Relaxed crystal structures

Ba3Nb4O12 (Im-3m), relaxed in HSE06:
{"group": "Im-3m", "cell": {"a": 8.065}, "sites": [["Ba", "6b", 0, 0.5, 0.5], ["Nb", "8c", 0.25, 0.25, 0.25], ["O", "24h", 0, 0.2541, 0.2541]]}

Cs2ThTe3 (C2/m), relaxed in HSE06:
{"group": "C2/m", "cell": {"a": 8.464, "b": 14.646, "c": 9.395, "beta": 108.09}, "sites": [["Cs", "2a", 0, 0, 0], ["Cs", "2d", 0, 0.5, 0.5], ["Cs", "4g", 0, 0.3495, 0], ["Th", "4h", 0, 0.1682, 0.5], ["Te", "4i", 0.1816, 0, 0.6956], ["Te", "8j", 0.2367, 0.1934, 0.2993]]}

YWB4 (Pbam), relaxed in HSE06:
{"group": "Pbam", "cell": {"a": 6.015, "b": 11.622, "c": 3.605}, "sites": [["Y", "4g", 0.1276, 0.1493, 0], ["W", "4g", 0.1294, 0.4163, 0], ["B", "4h", 0.0233, 0.6931, 0.5], ["B", "4h", 0.1134, 0.5472, 0.5], ["B", "4h", 0.1343, 0.9679, 0.5], ["B", "4h", 0.214, 0.8141, 0.5]]}

Ba3Nb2O7 (I4/mmm), relaxed in HSE06:
{"group": "I4/mmm", "cell": {"a": 4.078, "c": 21.565}, "sites": [["Ba", "2a", 0, 0, 0], ["Ba", "4e", 0, 0, 0.1853], ["Nb", "4e", 0, 0, 0.4052], ["O", "2b", 0, 0, 0.5], ["O", "4e", 0, 0, 0.3098], ["O", "8g", 0, 0.5, 0.0949]]}

BaTe (Fm-3m), relaxed in HSE06:
{"group": "Fm-3m", "cell": {"a": 7.047}, "sites": [["Ba", "4a", 0, 0, 0], ["Te", "4b", 0.5, 0.5, 0.5]]}
